Relaxed structures: amorphous Si0.7Y0.3O1.59N0.18 on GaN

The learned potential PET-MAD made the insulator by melting and quenching. DFT then relaxed each cell, the stacks only partly.

A periodic stack with two interfaces, and hydrogen caps where the channel is cut (Ga120H18N129O75Si30Y13), relaxed in r2SCAN:
385
Lattice="9.5674 5.5237 0 -9.5674 5.5237 0 0 0 48.0735" pbc="T T T"
Ga -1.791 2.852 0.014
Ga -3.222 5.377 0.05
Ga 3.231 5.534 0.015
Ga -0.026 5.586 0.026
Ga -4.675 2.812 0.141
Ga 1.5 2.815 0.056
N 3.099 1.839 0.549
N -0.106 1.893 0.525
N -3.234 7.297 0.518
N 1.58 4.637 0.607
N 0 7.415 0.637
N 3.253 7.392 0.636
N 1.585 10.12 0.619
N -1.575 4.63 0.711
N 4.783 4.572 0.654
N 6.377 7.312 0.739
N -1.595 10.115 0.656
N -4.837 4.622 0.771
Ga -3.197 7.359 2.53
Ga -0.022 1.845 2.559
Ga 3.184 1.839 2.552
Ga -1.591 4.606 2.628
Ga 1.593 4.612 2.588
Ga 4.789 4.598 2.575
Ga 7.972 4.602 2.578
Ga -0.002 7.383 2.574
Ga 3.196 7.372 2.586
Ga 6.381 7.351 2.643
Ga 1.597 10.121 2.563
Ga -4.793 4.61 2.662
N 0 0 3.237
N -4.784 2.762 3.237
N -1.595 2.762 3.237
N 1.595 2.762 3.237
N 4.784 2.762 3.237
N -6.378 5.524 3.237
N -3.189 5.524 3.237
N 0 5.524 3.237
N 3.189 5.524 3.237
N 6.378 5.524 3.237
N -1.595 8.286 3.237
N 1.595 8.286 3.237
Ga 0 0 5.194
Ga -4.784 2.762 5.194
Ga -1.595 2.762 5.194
Ga 1.595 2.762 5.194
Ga 4.784 2.762 5.194
Ga -6.378 5.524 5.194
Ga -3.189 5.524 5.194
Ga 0 5.524 5.194
Ga 3.189 5.524 5.194
Ga 6.378 5.524 5.194
Ga -1.595 8.286 5.194
Ga 1.595 8.286 5.194
N -3.189 1.841 5.835
N 0 1.841 5.835
N 3.189 1.841 5.835
N -7.973 4.603 5.835
N -4.784 4.603 5.835
N -1.595 4.603 5.835
N 1.595 4.603 5.835
N 4.784 4.603 5.835
N 7.973 4.603 5.835
N -3.189 7.365 5.835
N 0 7.365 5.835
N 3.189 7.365 5.835
Ga -3.189 1.841 7.791
Ga 0 1.841 7.791
Ga 3.189 1.841 7.791
Ga -7.973 4.603 7.791
Ga -4.784 4.603 7.791
Ga -1.595 4.603 7.791
Ga 1.595 4.603 7.791
Ga 4.784 4.603 7.791
Ga 7.973 4.603 7.791
Ga -3.189 7.365 7.791
Ga 0 7.365 7.791
Ga 3.189 7.365 7.791
N 0 0 8.432
N -4.784 2.762 8.432
N -1.595 2.762 8.432
N 1.595 2.762 8.432
N 4.784 2.762 8.432
N -6.378 5.524 8.432
N -3.189 5.524 8.432
N 0 5.524 8.432
N 3.189 5.524 8.432
N 6.378 5.524 8.432
N -1.595 8.286 8.432
N 1.595 8.286 8.432
Ga 0 0 10.389
Ga -4.784 2.762 10.389
Ga -1.595 2.762 10.389
Ga 1.595 2.762 10.389
Ga 4.784 2.762 10.389
Ga -6.378 5.524 10.389
Ga -3.189 5.524 10.389
Ga 0 5.524 10.389
Ga 3.189 5.524 10.389
Ga 6.378 5.524 10.389
Ga -1.595 8.286 10.389
Ga 1.595 8.286 10.389
N -3.189 1.841 11.029
N 0 1.841 11.029
N 3.189 1.841 11.029
N -7.973 4.603 11.029
N -4.784 4.603 11.029
N -1.595 4.603 11.029
N 1.595 4.603 11.029
N 4.784 4.603 11.029
N 7.973 4.603 11.029
N -3.189 7.365 11.029
N 0 7.365 11.029
N 3.189 7.365 11.029
H -3.189 1.841 12.049
H 0 1.841 12.049
H 3.189 1.841 12.049
H -7.973 4.603 12.049
H -1.595 4.603 12.049
H 4.784 4.603 12.049
H -3.189 7.365 12.049
H 0 7.365 12.049
H 3.189 7.365 12.049
H -3.189 1.841 16.009
H 0 1.841 16.009
H 3.189 1.841 16.009
H -7.973 4.603 16.009
H -1.595 4.603 16.009
H 4.784 4.603 16.009
H -3.189 7.365 16.009
H 0 7.365 16.009
H 3.189 7.365 16.009
N -3.189 1.841 17.029
N 0 1.841 17.029
N 3.189 1.841 17.029
N -7.973 4.603 17.029
N -4.784 4.603 17.029
N -1.595 4.603 17.029
N 1.595 4.603 17.029
N 4.784 4.603 17.029
N 7.973 4.603 17.029
N -3.189 7.365 17.029
N 0 7.365 17.029
N 3.189 7.365 17.029
Ga 0 0 17.669
Ga -4.784 2.762 17.669
Ga -1.595 2.762 17.669
Ga 1.595 2.762 17.669
Ga 4.784 2.762 17.669
Ga -6.378 5.524 17.669
Ga -3.189 5.524 17.669
Ga 0 5.524 17.669
Ga 3.189 5.524 17.669
Ga 6.378 5.524 17.669
Ga -1.595 8.286 17.669
Ga 1.595 8.286 17.669
N 0 0 19.626
N -4.784 2.762 19.626
N -1.595 2.762 19.626
N 1.595 2.762 19.626
N 4.784 2.762 19.626
N -6.378 5.524 19.626
N -3.189 5.524 19.626
N 0 5.524 19.626
N 3.189 5.524 19.626
N 6.378 5.524 19.626
N -1.595 8.286 19.626
N 1.595 8.286 19.626
Ga -3.189 1.841 20.266
Ga 0 1.841 20.266
Ga 3.189 1.841 20.266
Ga -7.973 4.603 20.266
Ga -4.784 4.603 20.266
Ga -1.595 4.603 20.266
Ga 1.595 4.603 20.266
Ga 4.784 4.603 20.266
Ga 7.973 4.603 20.266
Ga -3.189 7.365 20.266
Ga 0 7.365 20.266
Ga 3.189 7.365 20.266
N -3.189 1.841 22.223
N 0 1.841 22.223
N 3.189 1.841 22.223
N -7.973 4.603 22.223
N -4.784 4.603 22.223
N -1.595 4.603 22.223
N 1.595 4.603 22.223
N 4.784 4.603 22.223
N 7.973 4.603 22.223
N -3.189 7.365 22.223
N 0 7.365 22.223
N 3.189 7.365 22.223
Ga 0 0 22.863
Ga -4.784 2.762 22.863
Ga -1.595 2.762 22.863
Ga 1.595 2.762 22.863
Ga 4.784 2.762 22.863
Ga -6.378 5.524 22.863
Ga -3.189 5.524 22.863
Ga 0 5.524 22.863
Ga 3.189 5.524 22.863
Ga 6.378 5.524 22.863
Ga -1.595 8.286 22.863
Ga 1.595 8.286 22.863
N 0 0 24.82
N -4.784 2.762 24.82
N -1.595 2.762 24.82
N 1.595 2.762 24.82
N 4.784 2.762 24.82
N -6.378 5.524 24.82
N -3.189 5.524 24.82
N 0 5.524 24.82
N 3.189 5.524 24.82
N 6.378 5.524 24.82
N -1.595 8.286 24.82
N 1.595 8.286 24.82
Ga -1.599 4.604 25.413
Ga 1.599 4.596 25.432
Ga -0.001 7.353 25.365
Ga 6.371 7.365 25.417
Ga 0.015 1.832 25.504
Ga 3.203 1.85 25.527
Ga -7.981 4.61 25.498
Ga -4.777 4.604 25.461
Ga 4.779 4.61 25.5
Ga 7.984 4.61 25.493
Ga -3.183 7.375 25.485
Ga 3.17 7.377 25.476
N -0.017 7.251 27.239
N -1.608 4.579 27.341
N 1.608 4.588 27.348
N 6.345 7.38 27.33
N -4.749 4.608 27.411
N -3.139 7.401 27.449
N 0.024 1.841 27.5
N -7.997 4.622 27.478
N 4.753 4.672 27.491
N -6.311 7.381 27.533
N 3.094 7.442 27.458
N -1.565 10.137 27.46
Ga -1.621 2.744 27.891
Ga -0.002 5.467 27.876
Ga -3.168 5.552 28.03
Ga 3.114 5.588 28.042
Ga -1.479 8.273 28.026
Ga 1.383 8.294 28.034
Ga 4.749 8.289 27.997
Ga -6.351 5.498 28.071
Ga 6.404 5.548 28.051
Ga 1.644 2.806 28.175
Ga 4.877 2.828 28.201
Ga 0.001 0.012 28.27
O -0.123 8.431 29.402
O 6.87 6.087 29.746
O -1.963 3.041 29.842
O -6.078 5.212 29.843
O -0.111 5.156 29.817
O -2.739 5.574 29.821
O 2.482 5.877 29.804
O 4.913 7.91 29.833
O -3.941 8.719 29.844
N 1.69 3.178 30.013
O -9.333 5.637 30.138
Si -3.175 1.94 30.414
Si -1.614 4.633 30.432
Si 1.491 4.761 30.562
Si -6.32 4.607 31.281
Y -0.187 9.207 31.312
Y 0.934 1.701 31.423
Si 5.593 3.718 31.381
O 2.243 8.845 31.352
O 4.696 5.088 31.607
Y 3.571 6.927 31.651
O -2.429 9.643 31.876
O -1.398 4.399 31.958
O 6.191 7.425 31.986
O -4.955 4.233 32.128
N 1.621 5.077 32.21
O -7.01 5.829 32.153
O 4.797 2.783 32.439
O -0.769 7.512 32.676
O -0.546 1.463 33.096
Y 3.356 4.086 33.345
Y 7.039 5.89 33.309
Y -0.314 5.289 33.517
Si -4.491 4.5 33.682
Si -6.843 6.212 33.797
O 3.819 6.31 33.844
N 1.949 2.177 33.854
O -3.001 5.118 34.138
Si -1.215 8.108 34.106
N -5.229 5.986 34.221
O -0.748 9.717 34.169
Si 0.303 2.115 34.398
O -7.765 4.989 34.403
O -4.842 3.152 34.47
O -2.746 7.746 34.503
O -0.173 3.577 34.776
Si -3.699 6.463 34.908
O -0.185 7.26 35.077
Si 3.894 7.392 35.073
O 6.427 5.535 35.233
Si 0.402 10.432 35.219
O 2.361 7.852 35.326
O 0.019 0.922 35.539
Si 0.983 7.81 36.153
O 4.572 6.869 36.408
O 0.531 9.369 36.417
O -3.846 6.398 36.486
Si 5.917 5.933 36.739
O 1.058 6.798 37.345
O 5.272 4.563 37.412
O -1.477 6.303 37.441
O 7.003 6.681 37.625
Si -2.987 5.805 37.769
O -3.044 4.225 37.86
Si -0.105 6.12 38.329
Y -1.628 2.9 38.608
O 2.95 3.771 38.56
N 0.215 4.492 38.586
Si 4.475 4.316 38.807
O -3.524 6.446 39.137
Si 1.575 4.036 39.465
O -0.225 7.169 39.531
O 4.462 5.77 39.552
O 5.283 3.325 39.805
O 2.549 7.753 39.776
Si -4.438 7.264 40.191
O 1.104 2.65 40.282
O -5.948 6.837 40.262
Si 3.223 6.381 40.394
O 2.125 5.167 40.529
N -1.634 3.056 40.865
Si -0.486 7.519 41.105
O -1.493 8.784 41.193
Si -0.203 2.395 41.341
Si 2.416 8.395 41.325
O -0.184 0.756 41.511
O -3.721 6.901 41.644
O -6.754 4.365 41.656
O -0.987 6.155 41.777
Y -7.341 6.375 41.795
O 0.905 8.058 41.794
N 3.58 7.183 41.857
Y -2.455 4.743 42.118
Y 7.581 5.006 42.124
O 0.652 2.862 42.743
O 5.707 5.95 43.024
O -3.9 3.161 43.07
Si 4.761 7.302 43.06
Si -4.038 7.283 43.238
O -5.689 7.446 43.292
N -3.199 8.664 43.81
O -3.692 5.839 43.959
O -8.129 5.914 43.989
O -0.744 4.443 44.173
O -0.926 10.003 44.155
Si 0.081 2.994 44.278
O -0.904 7.217 44.275
O -0.841 1.632 44.49
O 1.436 6.099 44.453
N 3.993 7.433 44.599
Si 0.017 0.209 44.743
Si -1.739 8.549 44.669
Si -0.138 5.9 44.806
Y -4.544 4.039 44.999
Y 5.051 4.873 44.983
Y -6.637 7.147 45.205
Si 2.591 6.873 45.348
O 1.181 2.987 45.489
O 4.361 2.993 46.182
O -5.879 5.376 46.265
O -9.218 5.55 46.294
O 3.177 5.612 46.272
O 6.345 5.74 46.295
O 1.866 8.012 46.251
O -1.834 8.616 46.261
O -0.441 5.683 46.365
O -3.3 3.71 46.862
Ga 4.741 2.774 47.944
Ga -6.378 5.466 48.043
Ga 9.534 5.505 48.048
Ga -1.614 8.288 48.011
Ga 1.621 8.279 48.027
Ga 6.388 5.5 48.053

A periodic stack with two interfaces, and hydrogen caps where the channel is cut (Ga120H18N129O75Si30Y13), relaxed in r2SCAN:
385
Lattice="9.5674 5.5237 0 -9.5674 5.5237 0 0 0 47.5207" pbc="T T T"
Ga -1.629 2.722 0.046
Ga 1.598 2.778 0.022
Ga -0.045 5.524 -0.001
Ga -1.685 8.34 0.014
Ga 1.544 8.336 0.007
Ga -6.393 5.541 0.097
Ga 6.364 5.504 0.144
Ga 4.786 8.275 0.094
N -0.017 1.816 0.601
N -1.633 4.594 0.553
N 1.556 4.642 0.643
N 4.712 4.614 0.628
N -3.249 7.345 0.606
N -0.076 7.375 0.609
N 3.155 7.389 0.618
N 3.182 1.87 0.676
N -4.768 4.588 0.666
N 7.985 4.634 0.703
N 6.363 7.371 0.731
N 1.573 10.129 0.7
Ga -3.19 1.845 2.644
Ga 0 1.831 2.577
Ga 3.193 1.85 2.604
Ga -4.775 4.604 2.601
Ga -1.603 4.606 2.566
Ga 1.592 4.61 2.588
Ga 4.764 4.6 2.587
Ga 7.984 4.608 2.623
Ga -3.202 7.359 2.569
Ga -0.013 7.368 2.577
Ga 3.183 7.366 2.587
Ga 1.589 10.126 2.619
N 0 0 3.237
N -4.784 2.762 3.237
N -1.595 2.762 3.237
N 1.595 2.762 3.237
N 4.784 2.762 3.237
N -6.378 5.524 3.237
N -3.189 5.524 3.237
N 0 5.524 3.237
N 3.189 5.524 3.237
N 6.378 5.524 3.237
N -1.595 8.286 3.237
N 1.595 8.286 3.237
Ga 0 0 5.194
Ga -4.784 2.762 5.194
Ga -1.595 2.762 5.194
Ga 1.595 2.762 5.194
Ga 4.784 2.762 5.194
Ga -6.378 5.524 5.194
Ga -3.189 5.524 5.194
Ga 0 5.524 5.194
Ga 3.189 5.524 5.194
Ga 6.378 5.524 5.194
Ga -1.595 8.286 5.194
Ga 1.595 8.286 5.194
N -3.189 1.841 5.835
N 0 1.841 5.835
N 3.189 1.841 5.835
N -7.973 4.603 5.835
N -4.784 4.603 5.835
N -1.595 4.603 5.835
N 1.595 4.603 5.835
N 4.784 4.603 5.835
N 7.973 4.603 5.835
N -3.189 7.365 5.835
N 0 7.365 5.835
N 3.189 7.365 5.835
Ga -3.189 1.841 7.791
Ga 0 1.841 7.791
Ga 3.189 1.841 7.791
Ga -7.973 4.603 7.791
Ga -4.784 4.603 7.791
Ga -1.595 4.603 7.791
Ga 1.595 4.603 7.791
Ga 4.784 4.603 7.791
Ga 7.973 4.603 7.791
Ga -3.189 7.365 7.791
Ga 0 7.365 7.791
Ga 3.189 7.365 7.791
N 0 0 8.432
N -4.784 2.762 8.432
N -1.595 2.762 8.432
N 1.595 2.762 8.432
N 4.784 2.762 8.432
N -6.378 5.524 8.432
N -3.189 5.524 8.432
N 0 5.524 8.432
N 3.189 5.524 8.432
N 6.378 5.524 8.432
N -1.595 8.286 8.432
N 1.595 8.286 8.432
Ga 0 0 10.389
Ga -4.784 2.762 10.389
Ga -1.595 2.762 10.389
Ga 1.595 2.762 10.389
Ga 4.784 2.762 10.389
Ga -6.378 5.524 10.389
Ga -3.189 5.524 10.389
Ga 0 5.524 10.389
Ga 3.189 5.524 10.389
Ga 6.378 5.524 10.389
Ga -1.595 8.286 10.389
Ga 1.595 8.286 10.389
N -3.189 1.841 11.029
N 0 1.841 11.029
N 3.189 1.841 11.029
N -7.973 4.603 11.029
N -4.784 4.603 11.029
N -1.595 4.603 11.029
N 1.595 4.603 11.029
N 4.784 4.603 11.029
N 7.973 4.603 11.029
N -3.189 7.365 11.029
N 0 7.365 11.029
N 3.189 7.365 11.029
H -3.189 1.841 12.049
H 0 1.841 12.049
H 3.189 1.841 12.049
H -7.973 4.603 12.049
H -1.595 4.603 12.049
H 4.784 4.603 12.049
H -3.189 7.365 12.049
H 0 7.365 12.049
H 3.189 7.365 12.049
H -3.189 1.841 16.009
H 0 1.841 16.009
H 3.189 1.841 16.009
H -7.973 4.603 16.009
H -1.595 4.603 16.009
H 4.784 4.603 16.009
H -3.189 7.365 16.009
H 0 7.365 16.009
H 3.189 7.365 16.009
N -3.189 1.841 17.029
N 0 1.841 17.029
N 3.189 1.841 17.029
N -7.973 4.603 17.029
N -4.784 4.603 17.029
N -1.595 4.603 17.029
N 1.595 4.603 17.029
N 4.784 4.603 17.029
N 7.973 4.603 17.029
N -3.189 7.365 17.029
N 0 7.365 17.029
N 3.189 7.365 17.029
Ga 0 0 17.669
Ga -4.784 2.762 17.669
Ga -1.595 2.762 17.669
Ga 1.595 2.762 17.669
Ga 4.784 2.762 17.669
Ga -6.378 5.524 17.669
Ga -3.189 5.524 17.669
Ga 0 5.524 17.669
Ga 3.189 5.524 17.669
Ga 6.378 5.524 17.669
Ga -1.595 8.286 17.669
Ga 1.595 8.286 17.669
N 0 0 19.626
N -4.784 2.762 19.626
N -1.595 2.762 19.626
N 1.595 2.762 19.626
N 4.784 2.762 19.626
N -6.378 5.524 19.626
N -3.189 5.524 19.626
N 0 5.524 19.626
N 3.189 5.524 19.626
N 6.378 5.524 19.626
N -1.595 8.286 19.626
N 1.595 8.286 19.626
Ga -3.189 1.841 20.266
Ga 0 1.841 20.266
Ga 3.189 1.841 20.266
Ga -7.973 4.603 20.266
Ga -4.784 4.603 20.266
Ga -1.595 4.603 20.266
Ga 1.595 4.603 20.266
Ga 4.784 4.603 20.266
Ga 7.973 4.603 20.266
Ga -3.189 7.365 20.266
Ga 0 7.365 20.266
Ga 3.189 7.365 20.266
N -3.189 1.841 22.223
N 0 1.841 22.223
N 3.189 1.841 22.223
N -7.973 4.603 22.223
N -4.784 4.603 22.223
N -1.595 4.603 22.223
N 1.595 4.603 22.223
N 4.784 4.603 22.223
N 7.973 4.603 22.223
N -3.189 7.365 22.223
N 0 7.365 22.223
N 3.189 7.365 22.223
Ga 0 0 22.863
Ga -4.784 2.762 22.863
Ga -1.595 2.762 22.863
Ga 1.595 2.762 22.863
Ga 4.784 2.762 22.863
Ga -6.378 5.524 22.863
Ga -3.189 5.524 22.863
Ga 0 5.524 22.863
Ga 3.189 5.524 22.863
Ga 6.378 5.524 22.863
Ga -1.595 8.286 22.863
Ga 1.595 8.286 22.863
N 0 0 24.82
N -4.784 2.762 24.82
N -1.595 2.762 24.82
N 1.595 2.762 24.82
N 4.784 2.762 24.82
N -6.378 5.524 24.82
N -3.189 5.524 24.82
N 0 5.524 24.82
N 3.189 5.524 24.82
N 6.378 5.524 24.82
N -1.595 8.286 24.82
N 1.595 8.286 24.82
Ga 3.196 1.846 25.423
Ga -7.964 4.604 25.433
Ga 1.596 4.614 25.437
Ga 3.195 7.362 25.431
Ga 0.009 1.835 25.472
Ga -4.786 4.599 25.479
Ga -1.595 4.613 25.515
Ga 4.79 4.608 25.476
Ga -3.181 7.365 25.469
Ga 0.001 7.359 25.456
Ga 6.38 7.362 25.508
Ga -1.597 10.108 25.506
N 1.613 4.624 27.343
N -6.337 7.385 27.32
N 3.227 7.358 27.329
N 0.053 1.802 27.442
N -7.93 4.592 27.358
N -4.79 4.592 27.442
N 4.833 4.623 27.428
N -3.162 7.35 27.402
N 0.042 7.332 27.381
N -3.148 1.838 27.495
N -1.572 10.046 27.488
N -1.594 4.625 27.562
Ga 1.631 8.269 27.928
Ga 1.672 2.788 27.971
Ga 4.808 2.783 27.998
Ga 3.228 5.535 28.024
Ga -6.388 5.564 28.016
Ga 0.034 10.972 28.009
Ga -1.528 2.732 28.09
Ga 0.082 5.533 28.095
Ga -3.258 5.554 28.092
Ga 4.774 8.265 28.087
Ga 6.421 5.496 28.157
Ga -1.554 8.158 28.162
O 1.965 3.171 29.726
O -4.642 8.107 29.802
O 1.698 8.14 29.775
O 0.359 10.642 29.838
O -1.175 2.796 29.909
N 3.034 5.723 29.898
N -6.479 6.01 29.879
O -1.284 7.484 29.865
O 4.386 8.125 29.87
O 0.36 5.256 30.029
O 6.609 5.48 29.956
O -3.67 5.686 30.037
Si 1.865 4.605 30.44
Si 3.047 7.38 30.39
Si -4.993 6.675 30.455
Si -7.953 5.74 30.655
Y -1.598 5.554 31.047
Si -0.736 2.143 31.295
O 0.812 1.514 31.44
Y 0.089 8.497 31.406
Si 6.844 5.325 31.529
O -7.571 4.668 31.811
O -1.747 9.586 31.902
O 2.042 4.328 32.045
O 2.76 7.395 31.975
N -1.952 1.233 32.105
O -5.055 7.008 32.067
O -0.95 3.403 32.423
O 5.522 4.902 32.409
O -1.357 7.012 32.54
Y -3.224 8.199 32.917
Y 2.561 2.238 32.996
Y 3.52 5.696 33.009
Si -2.148 2.497 33.239
O -3.543 3.313 33.194
Si -7.354 4.532 33.46
O 1.041 8.941 33.621
O -7.598 6.013 33.999
O -5.914 4.04 34.107
O 3.612 3.477 34.335
Si -4.287 4.094 34.48
O -3.662 5.582 34.64
O -1.749 2.159 34.764
O -2.516 8.598 34.936
O 2.906 5.831 35.065
Y -0.263 8.513 35.211
Si 3.591 4.516 35.636
O 5.214 4.801 35.803
N -3.937 3.299 35.951
O -0.423 10.444 36.102
Si -2.452 2.548 36.214
Si -3.419 9.072 36.195
O -0.63 6.711 36.564
O -4.292 7.749 36.591
O 1.501 8.225 36.625
Y -2.687 5.521 36.7
O -6.655 6.478 36.873
O -1.507 3.625 37.034
N 3.085 3.766 37.097
Y -6.493 4.377 37.233
O 7.453 6.734 37.21
Si 8.168 5.237 37.3
Si 3.771 2.191 37.365
O -2.501 9.568 37.431
Si 0.643 7.152 37.512
O 1.522 5.899 38.011
O -4.61 5.061 38.217
Si 2.272 4.519 38.431
O 0.012 8.059 38.733
Y -0.592 2.478 38.772
O 8.974 5.277 38.752
O -2.594 6.399 38.834
O -5.239 7.529 38.916
O 1.262 3.443 39.029
O 1.895 9.924 39
Si -4.183 6.309 39.147
Si 0.399 9.523 39.32
O 3.469 4.992 39.499
O -1.684 3.416 40.17
Y -1.759 5.355 40.777
O -4.075 6.148 40.798
O -0.016 9.367 40.903
Si 3.597 5.628 40.953
O 0.268 5.856 40.993
O 2.707 7.016 41.148
O -6.523 5.844 41.532
O 5.073 5.824 41.543
O 7.486 5.16 41.934
Si 1.504 6.168 41.9
Si -5.129 6.572 41.973
O 2.627 4.853 42.074
Si -0.588 10.143 42.17
O 0.295 0.493 42.316
O 4.281 2.543 42.413
Si 6.152 5.586 42.705
Si -7.655 5.774 42.68
O -4.473 5.61 43.218
N -1.765 5.271 43.257
N 0.969 6.46 43.473
N 2.003 9.869 43.529
O 2.106 1.544 43.616
O 0.509 3.825 43.602
O 6.367 6.978 43.584
O -0.541 9.349 43.592
O 5.702 4.446 43.754
Y 2.988 3.475 43.942
Si -0.23 5.22 43.863
O -2.983 7.566 43.894
Si -3.035 5.973 44.053
Y 0.141 1.903 44.51
Y -5.585 4.185 44.529
Si 0.756 9.554 44.627
Si -3.396 8.809 44.831
Si 1.434 6.662 45.076
Si 6.337 7.194 45.209
O 4.729 3.018 45.604
O -3.359 5.424 45.555
O 0.043 5.728 45.576
O 2.72 5.799 45.61
N 1.35 8.26 45.627
O 0.232 10.824 45.61
O -1.818 2.395 45.675
O -4.489 2.61 45.7
O 1.57 2.863 45.762
O -6.312 5.436 45.867
O 6.203 5.769 45.886
O -2.185 8.895 45.872
Ga -3.249 5.522 47.416
Ga 4.731 2.773 47.475
Ga 3.134 5.558 47.462
Ga 0.014 11.002 47.498
